Relaxed structures from a DFT study of B on Si's site next to interstitial C in SiC (P63mc); 4H polytype

They can include metastable forms, forms that only their symmetry keeps from distorting, and reference structures, such as a clean host or a free molecule. Many lattices were held, and may come from another functional. Learned potentials proposed many of the starting structures, and made any amorphous part.

A supercell with the defect (1 B, 49 C and 47 Si atoms, charge -1), relaxed in HSE06:
97
Lattice="9.2337 5.3311 0 -9.2337 5.3311 0 0 5.3311 10.0772" pbc="T T T"
Si 1.52 2.665 0.037
Si 3.073 5.348 0.035
B 4.224 2.885 0.453
C -1.564 2.664 1.888
C 1.483 2.671 1.922
C -3.099 5.33 1.871
C -0.014 5.34 1.889
C 6.123 5.312 1.891
C -6.161 5.366 1.896
C 3.043 5.375 1.922
C -1.544 8.016 1.872
C 1.527 8.018 1.889
C 4.601 8.007 1.89
C -0.014 10.669 1.89
C -4.811 8.098 2.01
Si -3.16 7.158 2.336
Si -0.035 1.778 2.527
Si -4.625 4.457 2.513
Si -1.561 4.455 2.51
Si 1.516 4.453 2.537
Si -0.019 7.123 2.516
Si 3.056 7.138 2.529
Si 6.136 7.105 2.509
Si -1.552 9.77 2.511
Si 1.532 9.788 2.516
Si 4.559 4.495 2.586
Si -6.235 7.123 2.597
C -3.096 7.122 4.347
C -1.542 4.447 4.405
C 1.535 4.439 4.427
C 0.001 7.11 4.417
C 3.07 7.117 4.421
C 6.152 7.109 4.405
C -1.538 9.772 4.404
C 1.54 9.772 4.417
C 4.611 9.778 4.409
C -0.005 12.433 4.416
C -6.18 7.09 4.472
C -4.622 9.796 4.458
Si -0.004 5.334 5.04
Si -3.084 5.362 5.002
Si -4.614 7.994 5.032
Si -1.56 7.988 5.013
Si 4.613 8.005 5.032
Si 7.695 7.998 5.023
Si -3.067 10.665 5.038
Si 0.001 10.656 5.036
Si 3.068 5.341 5.052
Si -7.706 7.994 5.062
Si 1.54 8.003 5.056
Si 3.075 10.645 5.07
C 0.009 5.328 6.93
C -4.607 7.991 6.929
C -1.529 7.986 6.915
C 4.632 7.991 6.912
C 0.022 10.65 6.92
C -6.154 10.663 6.927
C -3.047 10.652 6.908
C 6.162 10.667 6.898
C -1.514 13.316 6.896
C 1.55 13.323 6.944
C 1.564 7.998 6.957
C 3.091 10.632 6.965
Si 6.182 8.877 7.502
Si -4.588 11.543 7.514
Si -1.513 11.542 7.544
Si -1.538 6.208 7.552
Si 1.546 6.222 7.572
Si -6.139 8.892 7.562
Si -3.062 8.877 7.56
Si 0.009 8.875 7.561
Si 3.125 8.857 7.642
Si 1.554 11.542 7.569
Si 4.626 11.544 7.565
Si 0.01 14.211 7.568
C 6.209 8.788 9.347
C -1.475 11.519 9.42
C -4.497 11.57 9.36
C -1.552 6.171 9.451
C 1.546 6.232 9.466
C -6.117 8.928 9.457
C -3.051 8.869 9.451
C -0.002 8.869 9.459
C 4.614 11.542 9.462
C 1.556 11.562 9.462
C 0.027 14.206 9.454
C 3.095 8.875 9.59
C -3.813 12.882 9.959
Si -4.595 8.004 10.073
Si -1.547 7.966 10.071
Si 6.127 10.58 10.062
Si -6.098 10.736 10.068
Si -3.034 10.691 10.063
Si 0.02 10.653 10.07
Si -1.546 13.28 10.066
Si 1.562 13.353 10.073
Si 0.006 15.973 10.074

A supercell with the defect (1 B, 49 C and 47 Si atoms, charge -1), relaxed in PBEsol:
97
Lattice="9.2337 5.3311 0 -9.2337 5.3311 0 0 5.3311 10.0772" pbc="T T T"
Si 1.519 2.664 0.037
Si 3.073 5.35 0.035
B 4.21 2.891 0.452
C -1.564 2.664 1.888
C 1.484 2.672 1.922
C -3.098 5.33 1.871
C -0.013 5.34 1.89
C 6.123 5.312 1.891
C -6.161 5.365 1.896
C 3.043 5.375 1.921
C -1.543 8.015 1.872
C 1.526 8.019 1.889
C 4.601 8.007 1.89
C -0.014 10.669 1.89
C -4.81 8.096 2.004
Si -3.159 7.158 2.336
Si -0.035 1.778 2.527
Si -4.625 4.457 2.514
Si -1.561 4.454 2.51
Si 1.517 4.452 2.537
Si -0.017 7.123 2.516
Si 3.056 7.139 2.528
Si 6.136 7.105 2.509
Si -1.551 9.771 2.511
Si 1.532 9.788 2.516
Si 4.56 4.496 2.586
Si -6.237 7.121 2.598
C -3.096 7.122 4.34
C -1.541 4.447 4.405
C 1.535 4.438 4.426
C 0.002 7.11 4.417
C 3.071 7.117 4.421
C 6.152 7.109 4.405
C -1.538 9.772 4.404
C 1.54 9.771 4.416
C 4.611 9.778 4.409
C -0.005 12.433 4.416
C -6.179 7.089 4.473
C -4.621 9.795 4.458
Si -0.004 5.333 5.041
Si -3.084 5.363 5.001
Si -4.613 7.993 5.032
Si -1.56 7.988 5.012
Si 4.613 8.004 5.032
Si 7.695 7.998 5.023
Si -3.066 10.666 5.039
Si 0.001 10.656 5.036
Si 3.068 5.341 5.051
Si -7.706 7.994 5.063
Si 1.54 8.003 5.057
Si 3.075 10.644 5.072
C 0.01 5.328 6.93
C -4.606 7.991 6.928
C -1.529 7.985 6.914
C 4.632 7.991 6.913
C -6.154 10.664 6.927
C -3.047 10.652 6.91
C 0.022 10.65 6.92
C 6.162 10.668 6.896
C -1.514 13.316 6.897
C 1.55 13.324 6.944
C 1.564 7.999 6.957
C 3.091 10.631 6.966
Si 6.181 8.879 7.502
Si -4.59 11.543 7.514
Si -1.513 11.542 7.545
Si -1.539 6.207 7.552
Si 1.546 6.222 7.573
Si -6.139 8.893 7.562
Si -3.063 8.876 7.559
Si 0.008 8.876 7.56
Si 3.124 8.858 7.643
Si 1.554 11.542 7.569
Si 4.626 11.544 7.565
Si 0.011 14.212 7.567
C 6.202 8.779 9.354
C -1.476 11.521 9.422
C -4.493 11.582 9.366
C -1.555 6.166 9.451
C 1.546 6.232 9.467
C -6.114 8.933 9.458
C -3.051 8.867 9.45
C -0.004 8.868 9.458
C 4.614 11.542 9.462
C 1.556 11.564 9.462
C 0.03 14.207 9.454
C 3.095 8.875 9.587
C -3.822 12.887 9.95
Si -4.595 8.002 10.074
Si -1.546 7.961 10.072
Si 6.125 10.574 10.062
Si -6.094 10.741 10.069
Si -3.031 10.681 10.064
Si 0.021 10.653 10.072
Si -1.534 13.283 10.067
Si 1.567 13.355 10.073
Si 0.007 15.974 10.075

A supercell with the defect (1 B, 49 C and 47 Si atoms, charge -1), relaxed in RPBE:
97
Lattice="9.2337 5.3311 0 -9.2337 5.3311 0 0 5.3311 10.0772" pbc="T T T"
Si 1.519 2.664 0.037
Si 3.073 5.349 0.035
B 4.214 2.889 0.453
C -1.564 2.664 1.888
C 1.483 2.672 1.922
C -3.098 5.329 1.872
C -0.013 5.34 1.89
C 6.123 5.312 1.891
C -6.161 5.365 1.896
C 3.043 5.375 1.921
C -1.542 8.015 1.873
C 1.526 8.018 1.889
C 4.601 8.007 1.89
C -0.014 10.669 1.89
C -4.81 8.096 2.01
Si -3.159 7.157 2.336
Si -0.036 1.777 2.527
Si -4.625 4.457 2.514
Si -1.561 4.454 2.51
Si 1.517 4.452 2.537
Si -0.017 7.123 2.517
Si 3.056 7.14 2.528
Si 6.136 7.105 2.509
Si -1.551 9.771 2.511
Si 1.532 9.788 2.516
Si 4.56 4.497 2.586
Si -6.237 7.121 2.599
C -3.096 7.122 4.34
C -1.541 4.447 4.405
C 1.535 4.439 4.426
C 0.002 7.11 4.417
C 3.07 7.117 4.421
C 6.152 7.109 4.405
C -1.538 9.772 4.404
C 1.54 9.771 4.416
C 4.611 9.778 4.409
C -0.005 12.433 4.416
C -6.179 7.089 4.474
C -4.621 9.796 4.459
Si -0.004 5.333 5.041
Si -3.084 5.363 5.001
Si -4.613 7.993 5.031
Si -1.561 7.988 5.012
Si 4.613 8.005 5.031
Si 7.695 7.998 5.023
Si -3.066 10.666 5.038
Si 0.001 10.656 5.035
Si 3.068 5.341 5.051
Si -7.706 7.994 5.063
Si 1.54 8.003 5.057
Si 3.075 10.644 5.072
C 0.009 5.328 6.93
C -4.606 7.991 6.928
C -1.529 7.986 6.914
C 4.632 7.991 6.913
C 0.022 10.65 6.919
C -6.155 10.663 6.927
C -3.046 10.652 6.909
C 6.162 10.668 6.896
C -1.514 13.316 6.897
C 1.55 13.323 6.944
C 1.564 7.999 6.957
C 3.091 10.631 6.966
Si 6.182 8.879 7.5
Si -4.59 11.542 7.513
Si -1.512 11.542 7.544
Si -1.539 6.208 7.552
Si 1.546 6.222 7.573
Si -6.139 8.892 7.562
Si -3.063 8.877 7.56
Si 0.009 8.875 7.56
Si 3.125 8.857 7.642
Si 1.554 11.542 7.569
Si 4.626 11.544 7.565
Si 0.01 14.212 7.568
C 6.207 8.789 9.35
C -1.474 11.519 9.421
C -4.499 11.573 9.363
C -1.554 6.169 9.451
C 1.546 6.232 9.466
C -6.116 8.931 9.458
C -3.051 8.868 9.451
C -0.003 8.868 9.458
C 4.615 11.542 9.462
C 1.556 11.563 9.462
C 0.028 14.207 9.454
C 3.095 8.874 9.586
C -3.816 12.884 9.959
Si -4.595 8.003 10.073
Si -1.546 7.963 10.072
Si 6.127 10.578 10.062
Si -6.097 10.738 10.069
Si -3.032 10.685 10.064
Si 0.021 10.652 10.071
Si -1.538 13.282 10.067
Si 1.565 13.354 10.073
Si 0.007 15.974 10.075

A supercell with the defect (1 B, 49 C and 47 Si atoms, charge -1), relaxed in r2SCAN:
97
Lattice="9.2337 5.3311 0 -9.2337 5.3311 0 0 5.3311 10.0772" pbc="T T T"
Si 1.52 2.664 0.038
Si 3.073 5.348 0.036
B 4.223 2.886 0.453
C -1.564 2.665 1.888
C 1.484 2.672 1.922
C -3.099 5.33 1.872
C -0.014 5.34 1.889
C 6.123 5.313 1.891
C -6.162 5.366 1.896
C 3.043 5.376 1.921
C -1.544 8.016 1.873
C 1.527 8.019 1.889
C 4.601 8.007 1.89
C -0.015 10.669 1.89
C -4.811 8.099 2.009
Si -3.159 7.158 2.341
Si -0.034 1.779 2.526
Si -4.626 4.458 2.514
Si -1.561 4.456 2.51
Si 1.515 4.453 2.536
Si -0.019 7.124 2.517
Si 3.056 7.139 2.528
Si 6.137 7.106 2.51
Si -1.552 9.77 2.511
Si 1.531 9.788 2.516
Si 4.559 4.496 2.585
Si -6.235 7.124 2.598
C -3.097 7.122 4.349
C -1.543 4.447 4.405
C 1.534 4.439 4.426
C 0.001 7.11 4.417
C 3.07 7.118 4.421
C 6.152 7.109 4.405
C -1.538 9.771 4.404
C 1.539 9.772 4.416
C 4.61 9.777 4.409
C -0.006 12.433 4.415
C -6.18 7.09 4.472
C -4.622 9.796 4.457
Si -0.006 5.333 5.04
Si -3.086 5.361 5.002
Si -4.614 7.993 5.034
Si -1.56 7.988 5.013
Si 4.613 8.004 5.032
Si 7.695 7.997 5.023
Si -3.067 10.665 5.038
Si 0 10.655 5.036
Si 3.067 5.341 5.05
Si -7.707 7.993 5.062
Si 1.54 8.003 5.056
Si 3.074 10.645 5.07
C 0.01 5.327 6.93
C -4.606 7.991 6.929
C -1.528 7.986 6.915
C 4.633 7.99 6.912
C 0.023 10.649 6.919
C -6.153 10.663 6.925
C -3.046 10.651 6.908
C 6.162 10.667 6.897
C -1.514 13.315 6.895
C 1.551 13.323 6.943
C 1.564 7.997 6.956
C 3.092 10.631 6.965
Si 6.182 8.878 7.501
Si -4.588 11.542 7.514
Si -1.512 11.541 7.543
Si -1.538 6.208 7.553
Si 1.548 6.22 7.572
Si -6.138 8.891 7.562
Si -3.061 8.877 7.56
Si 0.01 8.875 7.561
Si 3.126 8.855 7.641
Si 1.556 11.541 7.569
Si 4.627 11.543 7.564
Si 0.012 14.21 7.567
C 6.213 8.794 9.346
C -1.474 11.519 9.42
C -4.499 11.564 9.359
C -1.552 6.173 9.451
C 1.546 6.231 9.466
C -6.117 8.927 9.457
C -3.051 8.87 9.451
C -0.001 8.869 9.458
C 4.615 11.543 9.462
C 1.557 11.562 9.462
C 0.027 14.206 9.454
C 3.095 8.875 9.59
C -3.815 12.883 9.961
Si -4.594 8.004 10.074
Si -1.546 7.968 10.072
Si 6.129 10.583 10.062
Si -6.099 10.734 10.069
Si -3.034 10.692 10.064
Si 0.02 10.654 10.07
Si -1.547 13.28 10.066
Si 1.562 13.353 10.074
Si 0.006 15.974 10.075
